Relaxed point defects in NaZr2Au3O6 (C2/m)

Each is one defect in a periodic cell, named by the atoms that it adds and removes. Nearby atoms may have rearranged, and its site needn't be the most stable one. Unless it was free, the lattice is the bulk crystal's, which may come from another functional.

One O vacancy (Au15Na5O29Zr10, charge +2), loosely relaxed in r2SCAN:
59
Lattice="7.7091 0 -6.1755 0 9.9936 0 6.7364 4.9968 6.1649" pbc="T T T"
Zr 7.661 6.67 -6.085
O 6.624 1.891 -5.106
O 6.967 4.966 -5.103
O 6.588 8.156 -5.092
Au 6.683 1.816 -3.072
Au 9.592 3.026 -3.121
Au 6.742 4.993 -3.082
Au 9.63 7 -3.113
Au 6.671 8.193 -3.06
Au 10.543 9.987 -2.937
O 9.734 3.101 -1.096
O 3.982 3.373 -1.093
O 6.543 5.023 -1.054
O 4.012 6.58 -1.101
O 9.776 6.895 -1.093
O 12.636 8.06 -1.124
O 9.352 10.016 -1.111
O 12.66 11.896 -1.093
O 12.205 5.014 -1.043
O 6.784 8.151 -1.032
O 6.796 11.817 -1.036
O 3.476 9.985 -0.906
Zr 2.954 8.076 -0.361
Zr 2.961 1.9 -0.275
Na 8.702 4.996 -0.098
Zr 8.649 8.369 -0.101
Zr 5.859 3.369 0.002
Na 11.541 10.005 0.031
Zr 8.648 11.619 -0.021
Zr 11.511 13.325 0.004
Zr 5.847 6.64 0.097
Zr 11.52 6.664 0.099
Na 5.719 9.989 0.153
Na 2.895 5.003 0.39
O 1.805 3.023 1.026
O 7.628 3.17 1.048
O 7.66 6.836 1.04
O 1.833 7.001 1.028
O 4.588 8.078 0.979
O 10.448 8.189 1.03
O 10.464 11.824 1.035
O 4.623 11.923 1.008
O 5.115 4.977 1.14
O 10.786 4.985 1.13
O 7.923 9.976 1.081
Au 4.79 8.09 3.014
Au 10.566 8.312 3.042
Au 10.601 11.651 3.042
Au 4.803 11.873 3.043
Au 4.819 4.997 3.139
Au 7.71 6.782 3.064
Au 7.717 10.001 3.115
Au 7.674 13.203 3.078
Au 10.47 4.995 3.169
O 7.772 6.793 5.098
O 7.489 10.03 5.148
O 7.745 13.166 5.111
Na 6.635 5 6.007
Zr 6.699 8.329 6.093

One O vacancy (Au15Na5O29Zr10, charge +1, atomic moments summing to 0.7 μB), loosely relaxed in r2SCAN:
59
Lattice="7.7091 0 -6.1755 0 9.9936 0 6.7364 4.9968 6.1649" pbc="T T T"
O 6.636 1.859 -5.103
O 6.976 4.996 -5.106
O 6.621 8.142 -5.125
Au 10.133 9.968 -3.711
Au 6.733 1.8 -3.073
Au 9.607 3.081 -3.102
Au 6.75 4.999 -3.083
Au 3.85 6.769 -3.066
Au 9.632 6.903 -3.1
Au 6.721 8.185 -3.095
Au 3.741 9.98 -2.997
O 9.749 3.117 -1.079
O 6.539 5.013 -1.057
O 9.778 6.861 -1.076
O 6.817 8.136 -1.066
O 12.598 8.119 -1.054
O 9.414 10.016 -1.083
O 12.603 11.851 -1.08
O 3.959 3.246 -1.042
O 12.219 5.018 -1.037
O 3.969 6.761 -1.028
O 6.838 11.83 -1.048
O 3.494 9.989 -0.924
Zr 2.93 1.802 -0.091
Zr 2.935 8.196 -0.066
Zr 8.683 8.391 -0.139
Zr 5.86 3.349 0.016
Na 8.696 4.994 -0.027
Zr 14.407 8.33 -0.039
Na 11.534 10.002 -0.028
Zr 8.686 11.597 -0.032
Zr 14.407 11.662 -0.024
Zr 11.522 13.327 0.015
Zr 5.861 6.651 0.085
Zr 11.52 6.667 0.11
Na 5.76 9.992 0.068
Na 2.898 4.997 0.158
O 4.707 11.89 1.029
O 1.796 3.121 1.051
O 7.617 3.147 1.071
O 5.089 4.986 1.115
O 10.798 4.982 1.135
O 1.8 6.852 1.05
O 7.647 6.865 1.057
O 4.72 8.116 1.051
O 10.44 8.172 1.059
O 7.913 9.972 1.059
O 10.467 11.85 1.076
Au 4.802 5.001 3.128
Au 7.719 6.794 3.088
Au 4.771 8.18 3.088
Au 10.551 8.24 3.082
Au 7.689 9.982 3.079
Au 4.778 11.798 3.058
Au 7.7 13.215 3.106
O 7.791 6.813 5.132
O 7.463 9.999 5.104
O 7.799 13.189 5.152
Na 6.663 5.005 6.093

One Na vacancy (Au15Na4O30Zr10, charge -1), loosely relaxed in r2SCAN:
59
Lattice="7.7091 0 -6.1755 0 9.9936 0 6.7364 4.9968 6.1649" pbc="T T T"
Zr 7.707 6.69 -6.152
O 6.59 1.932 -5.086
O 6.996 4.986 -5.128
O 6.573 8.063 -5.08
Au 6.737 1.815 -3.075
Au 3.854 3.203 -3.085
Au 9.614 3.195 -3.084
Au 6.751 4.991 -3.112
Au 9.633 6.804 -3.075
Au 6.707 8.189 -3.069
Au 9.689 9.987 -3.057
O 3.957 3.141 -1.055
O 9.731 3.138 -1.055
O 6.513 4.991 -1.089
O 12.156 4.997 -1.141
O 3.944 6.839 -1.066
O 12.625 8.125 -1.092
O 3.604 9.997 -1.078
O 12.638 11.843 -1.081
O 9.732 6.856 -1.043
O 6.853 8.177 -1.042
O 9.397 9.987 -1.049
O 6.85 11.813 -1.046
Zr 2.857 1.646 0.016
Zr 5.768 3.324 -0.027
Na 2.869 4.995 -0.014
Na 8.678 4.992 -0.025
Zr 11.592 6.641 -0.003
Zr 5.766 6.664 -0.047
Zr 2.85 8.344 -0.016
Zr 8.676 8.321 0.026
Na 5.762 9.991 0.009
Na 11.573 9.991 -0.006
Zr 8.672 11.66 0.006
Zr 11.585 13.336 -0.035
O 7.59 3.169 1.026
O 5.045 4.998 1.03
O 7.588 6.808 1.022
O 4.709 8.127 1.024
O 10.498 8.146 1.045
O 4.71 11.847 1.036
O 10.483 11.844 1.035
O 1.803 3.14 1.061
O 10.838 4.986 1.058
O 1.816 6.858 1.071
O 2.284 9.986 1.122
O 7.928 9.994 1.07
Au 4.751 5.001 3.038
Au 7.733 6.798 3.049
Au 10.589 4.994 3.073
Au 4.806 8.181 3.055
Au 7.691 9.995 3.093
Au 4.826 11.792 3.065
Au 10.586 11.785 3.064
Au 7.703 13.169 3.054
O 7.87 6.923 5.06
O 7.447 9.999 5.109
O 7.852 13.053 5.065
Zr 6.733 8.294 6.132

One Zr vacancy (Au15Na5O30Zr9, charge -4), loosely relaxed in r2SCAN:
59
Lattice="7.7091 0 -6.1755 0 9.9936 0 6.7364 4.9968 6.1649" pbc="T T T"
Na 7.711 0.125 -6.17
Zr 7.709 6.55 -6.155
O 6.646 8.278 -5.159
O 6.481 1.618 -4.98
O 6.824 5.29 -4.98
Au 3.862 3.211 -3.078
Au 9.601 6.775 -3.072
Au 6.735 8.276 -3.134
Au 3.87 9.963 -3.093
Au 9.661 9.989 -3.091
Au 6.727 1.714 -3.03
Au 9.718 3.201 -3.049
Au 6.677 5.084 -3.031
O 12.311 8.118 -1.199
O 4.025 3.154 -1.052
O 12.251 4.998 -1.093
O 3.914 6.783 -1.076
O 6.829 8.159 -1.101
O 3.735 9.951 -1.057
O 9.406 9.994 -1.076
O 12.604 11.881 -1.081
O 9.71 3.15 -1.014
O 6.536 4.929 -1.011
O 9.658 6.777 -1.036
O 6.873 11.859 -1.005
Zr 5.756 6.647 -0.094
Zr 8.684 8.287 -0.057
Zr 2.865 8.358 -0.065
Zr 2.774 1.728 -0.015
Na 2.764 4.946 0.001
Na 8.665 4.979 -0.003
Zr 11.679 6.742 0.021
Na 11.672 9.944 -0.038
Na 5.786 9.974 -0.019
Zr 8.686 11.646 0.01
Zr 11.581 13.362 0.023
Zr 5.761 3.292 0.098
O 10.726 4.968 1.035
O 7.546 6.851 0.982
O 4.741 8.115 0.975
O 7.915 9.956 1.002
O 4.784 11.744 1.031
O 10.511 11.795 1.031
O 7.634 3.149 1.086
O 5.025 5.015 1.051
O 1.843 6.883 1.072
O 10.44 8.176 1.058
O 2.197 9.974 1.074
O 2.119 3.127 1.159
Au 7.729 6.686 3
Au 4.713 8.187 3.006
Au 7.754 10.07 3.024
Au 4.775 5.006 3.068
Au 10.599 11.73 3.058
Au 4.843 11.767 3.066
Au 7.704 13.269 3.119
O 7.999 6.559 4.947
O 7.582 10.287 4.974
O 7.791 13.26 5.145

One Au vacancy (Au14Na5O30Zr10, charge -1), loosely relaxed in r2SCAN:
59
Lattice="7.7091 0 -6.1755 0 9.9936 0 6.7364 4.9968 6.1649" pbc="T T T"
Zr 7.686 3.39 -6.155
Zr 7.692 6.606 -6.095
O 6.977 4.991 -5.158
O 6.64 1.836 -5.127
O 6.647 8.175 -5.112
Au 3.848 0.01 -3.081
Au 6.753 1.787 -3.102
Au 9.642 3.191 -3.095
Au 9.651 6.798 -3.098
Au 6.732 8.213 -3.082
Au 9.64 9.986 -3.101
O 3.945 3.144 -1.062
O 9.755 3.145 -1.066
O 12.273 4.998 -1.067
O 3.973 6.834 -1.067
O 9.751 6.846 -1.066
O 12.617 8.136 -1.067
O 6.848 8.155 -1.057
O 3.628 10.013 -1.059
O 9.423 9.993 -1.075
O 6.842 11.812 -1.071
O 6.514 5.001 -1.026
O 12.635 11.85 -1.045
Zr 5.797 3.388 -0.089
Na 8.655 4.998 -0.058
Zr 2.892 1.675 0.041
Na 2.888 4.997 -0.004
Zr 5.804 6.6 -0.027
Zr 11.565 6.664 0.011
Zr 2.886 8.32 -0.047
Zr 8.66 8.324 -0.03
Na 5.772 9.997 0.035
Na 11.572 9.991 0.043
Zr 8.659 11.662 -0.028
Zr 11.568 13.322 0.01
O 7.591 3.139 1.026
O 7.609 6.853 1.049
O 4.692 8.135 1.038
O 10.474 8.141 1.047
O 7.952 9.991 1.047
O 10.47 11.846 1.048
O 1.806 3.16 1.061
O 4.992 4.983 1.069
O 10.805 4.996 1.059
O 1.834 6.849 1.054
O 2.152 9.976 1.053
O 4.706 11.873 1.06
Au 4.765 4.985 3.08
Au 7.715 6.793 3.089
Au 4.798 8.19 3.069
Au 10.57 8.189 3.077
Au 7.751 10 3.076
Au 4.82 11.806 3.089
Au 10.58 11.802 3.077
Au 7.694 13.174 3.067
O 7.825 6.855 5.119
O 7.523 10.006 5.089
O 7.811 13.111 5.096
Na 6.745 4.991 6.118

One interstitial O atom (Au15Na5O31Zr10, charge -2), loosely relaxed in r2SCAN:
61
Lattice="7.7091 0 -6.1755 0 9.9936 0 6.7364 4.9968 6.1649" pbc="T T T"
Zr 7.709 3.332 -6.106
O 6.894 5.002 -5.157
O 6.667 8.149 -5.184
O 6.65 1.801 -5.101
Au 6.796 8.188 -3.172
Au 6.765 1.79 -3.063
Au 3.906 3.244 -3.115
Au 9.627 3.309 -3.098
Au 6.741 4.963 -3.114
Au 9.5 6.34 -3.066
Au 9.377 10.324 -3.123
Au 3.828 6.825 -3.002
Au 3.867 9.967 -2.977
O 6.937 8.154 -1.161
O 4.033 3.205 -1.086
O 6.546 4.922 -1.076
O 12.241 4.977 -1.073
O 9.403 10.026 -1.07
O 12.541 11.846 -1.079
O 9.74 3.179 -1.022
O 9.742 6.751 -1.025
O 3.904 6.862 -0.961
O 12.658 8.076 -1.042
O 6.832 11.879 -1.014
O 3.644 9.943 -0.942
Zr 5.781 6.694 -0.153
Zr 2.865 1.667 -0.117
Na 2.884 4.988 -0.131
Zr 8.7 8.309 -0.059
Na 5.798 10.009 -0.078
Na 11.555 9.985 -0.094
Zr 11.564 6.651 0.006
Zr 8.668 11.659 -0.022
Zr 5.775 3.355 0.101
Na 8.671 4.978 0.063
Zr 11.546 13.318 0.052
Zr 2.883 8.337 0.469
O 1.848 3.209 1.016
O 1.697 6.524 1.016
O 7.639 6.832 0.964
O 5.04 8.186 0.987
O 10.521 8.188 1.008
O 7.938 9.973 1.018
O 1.891 10.27 0.97
O 4.657 11.851 1.043
O 10.86 4.993 1.144
O 5.077 5.065 1.059
O 10.458 11.847 1.105
O 7.608 13.114 1.13
O 2.874 8.387 2.346
Au 7.765 6.83 2.994
Au 7.64 9.973 3.022
Au 4.777 5.022 3.073
Au 5.147 8.167 3.077
Au 4.754 11.808 3.069
Au 7.74 13.17 3.178
O 7.793 6.947 5.025
O 7.394 9.939 5.033
O 7.864 13.163 5.214
Na 6.72 5.018 5.981
Zr 6.759 11.647 6.054

One interstitial O atom (Au15Na5O31Zr10, charge -1, atomic moments summing to 0.9 μB), loosely relaxed in r2SCAN:
61
Lattice="7.7091 0 -6.1755 0 9.9936 0 6.7364 4.9968 6.1649" pbc="T T T"
Zr 7.698 3.34 -6.144
O 6.913 5.011 -5.157
O 6.647 8.182 -5.183
O 6.657 1.814 -5.1
Au 6.767 8.208 -3.166
Au 9.259 10.228 -3.183
Au 6.762 1.764 -3.061
Au 9.615 3.25 -3.086
Au 6.729 4.956 -3.13
Au 9.543 6.505 -3.026
Au 3.835 6.832 -3.015
Au 3.873 9.949 -2.974
O 6.906 8.15 -1.153
O 3.994 3.16 -1.09
O 6.56 4.89 -1.102
O 12.205 4.993 -1.1
O 12.657 8.045 -1.062
O 9.322 10.025 -1.099
O 12.611 11.859 -1.08
O 9.711 3.134 -1.033
O 9.737 6.753 -1.001
O 3.897 6.895 -0.98
O 6.851 11.834 -1.014
O 3.633 9.934 -0.935
Zr 5.787 6.644 -0.197
Na 11.552 9.987 -0.166
Zr 2.848 1.668 -0.062
Na 2.887 5.006 -0.072
Zr 8.68 8.309 -0.06
Zr 5.769 3.312 0.042
Zr 0.039 6.687 -0.026
Na 5.8 9.985 -0.037
Zr 11.538 13.314 -0.004
Na 8.667 4.958 0.069
Zr 11.558 6.641 0.059
Zr 8.661 11.642 0.061
Zr 2.928 8.385 0.427
O 1.817 10.185 0.924
O 1.83 3.193 1.038
O 5.065 5.025 1.022
O 7.603 6.818 0.96
O 4.999 8.113 0.985
O 10.513 8.203 1.001
O 4.653 11.834 1.045
O 7.579 3.117 1.131
O 10.858 4.966 1.14
O 1.779 6.68 1.098
O 7.939 9.945 1.063
O 10.491 11.831 1.087
O 3.132 8.758 2.441
Au 4.76 5 3.043
Au 7.738 6.841 2.991
Au 5.136 8.066 3.047
Au 10.627 8.225 3.043
Au 7.678 9.992 3.072
Au 4.807 11.833 3.07
Au 7.766 13.168 3.178
O 7.809 6.958 5.019
O 7.425 9.989 5.081
O 7.905 13.134 5.208
Na 6.691 5.012 5.891

One interstitial Na atom (Au15Na6O30Zr10, charge +1), loosely relaxed in r2SCAN:
61
Lattice="7.7091 0 -6.1755 0 9.9936 0 6.7364 4.9968 6.1649" pbc="T T T"
Zr 7.714 6.652 -6.112
O 6.612 1.907 -5.062
O 7.001 4.984 -5.068
O 6.604 8.111 -5.067
Na 7.747 10.006 -4.691
Au 9.609 3.2 -3.069
Au 3.854 6.787 -3.065
Au 9.629 6.802 -3.057
Au 3.857 9.994 -3.056
Au 6.655 1.97 -3.022
Au 3.855 3.207 -3.046
Au 6.771 5.002 -3.041
Au 6.649 8.059 -3.025
Au 9.92 9.99 -2.971
O 12.176 5.005 -1.104
O 3.975 3.137 -1.02
O 9.722 3.157 -1.038
O 6.529 4.992 -1.016
O 9.733 6.843 -1.025
O 3.978 6.85 -1.035
O 6.84 8.139 -1.018
O 12.631 8.116 -1.038
O 3.583 10 -1.047
O 9.491 9.99 -0.998
O 6.836 11.849 -1.018
O 12.651 11.855 -1.029
Na 2.878 4.993 -0.064
Zr 5.777 3.336 0.049
Na 8.671 4.994 0.045
Zr 5.783 6.653 0.041
Zr 11.534 6.668 0.04
Zr 2.914 8.32 0.015
Zr 8.667 8.333 0.004
Na 5.777 9.991 0.008
Zr 8.673 11.65 0.005
Zr 11.535 13.315 -0.01
Zr 2.916 1.673 0.057
Na 11.564 9.993 0.13
O 4.959 4.999 1.048
O 1.797 3.131 1.079
O 7.615 3.14 1.069
O 10.87 4.985 1.099
O 7.609 6.849 1.065
O 1.819 6.867 1.089
O 4.719 8.143 1.075
O 10.468 8.135 1.088
O 7.921 9.992 1.064
O 4.727 11.828 1.088
O 10.476 11.854 1.072
O 2.276 9.985 1.155
Au 4.532 4.998 3.022
Au 7.799 6.93 3.071
Au 4.82 8.182 3.109
Au 7.678 9.986 3.088
Au 4.839 11.785 3.119
Au 7.791 13.025 3.074
Na 6.704 4.992 4.749
O 7.848 6.882 5.114
O 7.447 10.007 5.116
O 7.837 13.087 5.114
Zr 6.736 8.338 6.159

One interstitial Zr atom (Au15Na5O30Zr11, charge +4), loosely relaxed in r2SCAN:
61
Lattice="7.7091 0 -6.1755 0 9.9936 0 6.7364 4.9968 6.1649" pbc="T T T"
Zr 7.746 6.612 -6.134
O 6.777 1.609 -5.087
O 7.037 4.963 -5.052
O 6.785 8.384 -5.075
Zr 7.832 10.001 -4.395
Au 9.582 3.12 -3.08
Au 3.876 3.196 -3.079
Au 3.894 6.778 -3.08
Au 9.616 6.868 -3.081
Au 6.616 1.963 -2.997
Au 6.756 4.993 -3.026
Au 6.596 8.053 -2.988
Au 3.903 9.979 -3.042
Au 10.19 9.998 -2.924
O 9.703 3.147 -1.055
O 3.978 3.167 -1.053
O 12.143 5.006 -1.135
O 4.008 6.797 -1.058
O 9.726 6.836 -1.053
O 6.475 5.019 -1.009
O 6.792 8.118 -1.001
O 12.65 8.093 -0.986
O 3.643 10.003 -1.017
O 9.443 10.01 -1.017
O 6.809 11.854 -1.006
O 12.667 11.878 -0.962
Zr 2.936 8.268 -0.154
Zr 2.945 1.719 -0.058
Zr 11.477 13.334 -0.071
Na 2.885 4.993 -0.004
Na 8.639 4.996 0.009
Zr 11.47 6.65 -0.019
Zr 8.653 8.34 -0.012
Zr 5.775 3.357 0.07
Zr 5.766 6.651 0.149
Na 5.761 9.998 0.127
Zr 8.658 11.655 0.057
Na 11.57 9.995 0.191
O 7.626 6.847 1.046
O 1.964 9.993 1.023
O 1.767 3.048 1.083
O 7.611 3.169 1.053
O 4.92 4.984 1.062
O 10.91 4.981 1.112
O 1.799 6.964 1.086
O 4.614 8.142 1.104
O 10.472 8.122 1.068
O 7.929 9.978 1.074
O 4.655 11.868 1.129
O 10.496 11.876 1.068
Au 4.494 4.993 3.016
Au 7.796 6.963 3.038
Au 7.79 13.005 3.04
Au 4.791 8.157 3.135
Au 7.725 9.993 3.092
Au 4.81 11.827 3.161
Na 6.697 4.984 4.653
O 7.847 6.9 5.064
O 7.51 10.013 5.128
O 7.822 13.043 5.068
Zr 6.774 8.356 6.102

One interstitial Zr atom (Au15Na5O30Zr11, charge +3, atomic moments summing to 0.7 μB), loosely relaxed in r2SCAN:
61
Lattice="7.7091 0 -6.1755 0 9.9936 0 6.7364 4.9968 6.1649" pbc="T T T"
Zr 7.739 6.618 -6.119
O 6.744 1.673 -5.073
O 6.748 8.327 -5.07
O 7.026 4.967 -5.046
Zr 7.819 9.999 -4.504
Au 9.588 3.118 -3.071
Au 3.87 3.197 -3.073
Au 3.886 6.781 -3.076
Au 9.619 6.875 -3.074
Au 6.622 1.976 -2.986
Au 6.757 4.994 -3.019
Au 6.605 8.031 -2.987
Au 3.928 9.98 -3.048
Au 10.203 10.01 -2.945
O 12.16 5.004 -1.13
O 4.005 6.794 -1.054
O 3.979 3.171 -1.047
O 9.701 3.151 -1.045
O 6.485 5.016 -1.001
O 9.723 6.831 -1.044
O 6.796 8.123 -0.983
O 12.646 8.106 -0.992
O 3.671 10.004 -1.028
O 6.81 11.845 -0.981
O 12.664 11.862 -0.972
O 9.468 10.009 -0.944
Zr 2.931 8.278 -0.153
Zr 2.94 1.711 -0.057
Zr 11.485 13.327 -0.073
Na 2.885 4.993 -0.008
Na 8.652 4.999 0.021
Zr 11.479 6.655 -0.018
Zr 8.652 8.355 -0.022
Zr 8.656 11.637 0.049
Zr 5.784 3.35 0.073
Zr 5.774 6.653 0.144
Na 5.763 9.995 0.118
Na 11.561 9.994 0.192
O 1.93 9.989 0.898
O 1.775 3.053 1.086
O 7.616 3.182 1.055
O 4.924 4.984 1.063
O 10.921 4.981 1.106
O 7.627 6.837 1.05
O 1.803 6.964 1.086
O 4.615 8.142 1.098
O 10.472 8.109 1.075
O 7.901 9.977 1.094
O 4.655 11.865 1.122
O 10.493 11.888 1.074
Au 4.512 4.992 3.02
Au 7.791 6.966 3.035
Au 7.786 13.003 3.035
Au 4.78 8.168 3.131
Au 7.696 9.99 3.106
Au 4.807 11.813 3.155
Na 6.73 4.985 4.678
O 7.855 6.944 5.053
O 7.5 10.009 5.142
O 7.827 13.004 5.055
Zr 6.765 8.354 6.126

One interstitial Au atom (Au16Na5O30Zr10, charge +3), loosely relaxed in r2SCAN:
61
Lattice="7.7091 0 -6.1755 0 9.9936 0 6.7364 4.9968 6.1649" pbc="T T T"
Zr 7.697 6.661 -6.093
O 6.911 4.969 -5.165
O 6.668 1.854 -5.113
O 6.635 8.177 -5.122
Au 6.814 1.858 -3.113
Au 9.578 3.169 -3.097
Au 6.695 4.991 -3.149
Au 3.883 6.778 -3.108
Au 9.614 6.837 -3.092
Au 6.765 8.11 -3.122
Au 9.64 10.014 -3.149
O 3.96 3.106 -1.104
O 9.74 3.106 -1.077
O 6.498 5.022 -1.125
O 12.227 5.019 -1.062
O 3.997 6.837 -1.092
O 9.789 6.848 -1.071
O 12.638 7.957 -1.079
O 6.877 8.059 -1.11
O 3.623 10.014 -1.055
O 9.363 10.024 -1.137
O 6.896 11.885 -1.095
O 12.662 11.968 -1.071
Na 5.852 9.981 -0.652
Na 11.551 9.99 -0.206
Zr 5.798 3.362 -0.121
Na 8.669 4.996 -0.1
Zr 2.849 8.293 -0.143
Zr 8.684 8.329 -0.087
Zr 2.858 1.695 0.012
Na 2.9 4.997 0.005
Zr 5.818 6.638 0.01
Zr 11.52 13.333 0.02
Zr 8.672 11.656 0.053
Zr 11.531 6.656 0.155
O 1.771 3.169 1.045
O 7.58 3.16 1.023
O 7.624 6.872 1.037
O 10.476 8.218 1.023
O 2.153 9.966 1.021
O 7.887 9.962 1.007
O 10.503 11.797 1.035
O 4.615 2.151 1.132
O 5.122 4.982 1.103
O 10.745 4.973 1.082
O 1.807 6.873 1.051
O 4.589 7.927 1.105
Au 4.859 10.009 2.291
Au 10.571 8.188 3.045
Au 7.61 9.993 3.011
Au 7.727 13.145 3.039
Au 4.814 4.994 3.119
Au 10.512 4.992 3.087
Au 7.764 6.85 3.051
Au 4.764 7.632 3.128
Au 4.816 12.354 3.148
O 7.372 10.021 5.027
O 7.84 6.86 5.077
O 7.788 13.084 5.065
Na 6.719 5.001 6.11
Zr 6.727 8.327 6.104

One interstitial Au atom (Au16Na5O30Zr10, charge +1), relaxed in r2SCAN:
61
Lattice="7.7091 0 -6.1755 0 9.9936 0 6.7364 4.9968 6.1649" pbc="T T T"
Zr 7.745 6.676 -6.14
O 6.907 4.986 -5.215
O 6.67 1.843 -5.12
O 6.651 8.17 -5.129
Au 9.023 10.004 -3.266
Au 6.708 4.994 -3.197
Au 6.72 1.778 -3.098
Au 9.613 3.192 -3.092
Au 9.643 6.803 -3.087
Au 6.701 8.221 -3.107
Au 3.903 9.988 -3.041
O 6.543 5.004 -1.177
O 9.171 10.012 -1.186
O 3.938 3.139 -1.12
O 9.752 3.12 -1.071
O 12.21 5.009 -1.129
O 3.946 6.844 -1.118
O 9.776 6.861 -1.064
O 12.752 7.912 -1.135
O 6.828 8.19 -1.079
O 6.837 11.792 -1.068
O 12.756 12.038 -1.131
O 3.716 9.998 -0.999
Zr 5.794 3.347 -0.158
Na 8.682 4.999 -0.074
Zr 5.798 6.646 -0.131
Na 11.578 10 -0.128
Zr 2.895 1.668 -0.002
Zr 0.042 3.321 -0.025
Na 2.911 4.998 -0.01
Zr 2.895 8.324 -0.031
Zr 8.667 8.334 -0.046
Zr 8.664 11.654 0.019
Zr 11.555 13.339 -0.002
Zr 11.56 6.651 0.072
Na 5.804 9.993 0.114
O 1.935 9.985 0.913
O 7.597 3.183 0.983
O 5.106 4.99 1.007
O 7.608 6.826 0.972
O 4.721 8.007 1.031
O 10.531 8.239 0.973
O 10.538 11.771 0.977
O 4.724 11.988 1.032
O 1.826 3.138 1.053
O 10.824 4.981 1.085
O 1.842 6.856 1.06
O 7.986 9.977 1.089
Au 4.823 4.999 3.024
Au 7.808 6.81 2.996
Au 5.008 7.739 3.027
Au 10.612 8.235 3.013
Au 10.627 11.752 3.016
Au 5.012 12.229 3.03
Au 7.792 13.175 3.008
Au 3.872 9.984 3.105
Au 7.768 9.988 3.101
O 7.892 6.901 5.029
O 7.878 13.073 5.041
O 7.488 10.007 5.108
Na 6.716 4.997 5.848

One interstitial Au atom (Au16Na5O30Zr10, charge +2, atomic moments summing to 1 μB), loosely relaxed in r2SCAN:
61
Lattice="7.7091 0 -6.1755 0 9.9936 0 6.7364 4.9968 6.1649" pbc="T T T"
Zr 7.697 6.663 -6.114
O 6.899 4.978 -5.176
O 6.669 1.833 -5.123
O 6.643 8.185 -5.124
Au 6.694 4.993 -3.156
Au 9.635 10.002 -3.154
Au 6.79 1.82 -3.115
Au 9.573 3.201 -3.092
Au 9.591 6.803 -3.089
Au 6.761 8.168 -3.115
O 3.949 3.13 -1.101
O 9.74 3.131 -1.068
O 6.506 5.012 -1.13
O 12.227 5.016 -1.065
O 3.984 6.835 -1.102
O 9.776 6.839 -1.063
O 12.634 7.987 -1.072
O 6.866 8.09 -1.098
O 9.36 10.012 -1.14
O 6.883 11.869 -1.094
O 12.656 11.972 -1.071
O 3.633 10.007 -1.046
Na 5.84 9.988 -0.587
Na 11.552 9.991 -0.22
Zr 5.796 3.359 -0.119
Na 8.667 4.993 -0.08
Zr 2.849 8.293 -0.12
Zr 8.681 8.325 -0.069
Zr 2.855 1.695 -0.004
Na 2.895 4.996 0.009
Zr 5.809 6.634 -0.021
Zr 8.675 11.656 0.024
Zr 11.526 13.333 0.039
Zr 11.531 6.656 0.135
O 1.773 3.164 1.046
O 7.58 3.155 1.014
O 1.8 6.858 1.048
O 7.616 6.853 1.024
O 10.483 8.22 1.016
O 2.143 9.969 1.009
O 7.921 9.97 1.019
O 10.507 11.78 1.017
O 4.617 2.126 1.11
O 5.115 4.983 1.089
O 10.756 4.981 1.087
O 4.587 7.904 1.097
Au 4.926 9.998 2.338
Au 7.753 6.821 3.045
Au 10.573 8.228 3.045
Au 7.664 9.996 3.031
Au 10.609 11.749 3.044
Au 7.732 13.169 3.034
Au 4.809 5.009 3.109
Au 10.536 4.999 3.096
Au 4.757 7.631 3.128
Au 4.793 12.357 3.138
O 7.407 10.014 5.049
O 7.829 6.865 5.076
O 7.791 13.096 5.066
Na 6.722 4.999 6.099
Zr 6.725 8.327 6.123

O in place of one Na atom (Au15Na4O31Zr10, charge -1), loosely relaxed in r2SCAN:
60
Lattice="7.7091 0 -6.1755 0 9.9936 0 6.7364 4.9968 6.1649" pbc="T T T"
Zr 7.732 6.682 -6.121
O 7.015 4.966 -5.157
O 6.612 2.099 -4.995
O 6.56 7.907 -4.972
Au 9.618 3.15 -3.069
Au 6.791 4.977 -3.139
Au 3.872 6.776 -3.076
Au 6.748 1.871 -3.01
Au 3.873 3.218 -3.048
Au 9.652 6.855 -3.039
Au 6.716 8.142 -2.997
Au 9.712 9.995 -3.018
O 11.767 5.035 -1.387
O 6.567 4.985 -1.118
O 3.944 6.842 -1.055
O 12.621 8.034 -1.095
O 3.624 10.002 -1.058
O 12.665 11.895 -1.076
O 3.963 3.135 -1.029
O 9.769 3.076 -1.04
O 9.778 6.915 -1.009
O 6.881 8.252 -0.993
O 9.422 10 -1.009
O 6.885 11.774 -0.996
O 12.952 4.978 -0.467
Zr 5.803 3.315 -0.061
Na 8.701 4.994 -0.11
Zr 5.806 6.679 -0.119
Na 2.883 4.99 -0.046
Zr 2.875 8.351 0.011
Na 11.606 9.984 -0.038
Zr 11.613 13.326 0.036
Zr 2.868 1.647 0.06
Zr 11.612 6.642 0.14
Zr 8.704 8.327 0.056
Na 5.781 9.999 0.082
Zr 8.702 11.662 0.076
O 5.055 5.011 0.927
O 7.608 3.201 1.039
O 10.719 4.978 1.046
O 7.596 6.793 1.01
O 4.749 8.101 1.023
O 4.743 11.866 1.049
O 1.79 3.127 1.071
O 1.833 6.868 1.099
O 10.538 8.177 1.093
O 7.961 9.996 1.111
O 10.542 11.827 1.063
O 2.314 9.975 1.162
Au 4.577 5.022 2.85
Au 7.754 6.777 3.035
Au 10.553 4.996 3.08
Au 4.837 8.124 3.052
Au 7.722 9.995 3.117
Au 4.865 11.837 3.077
Au 7.737 13.179 3.071
O 7.923 6.897 5.047
O 7.479 10.002 5.118
O 7.887 13.035 5.082
Zr 6.751 8.279 6.067
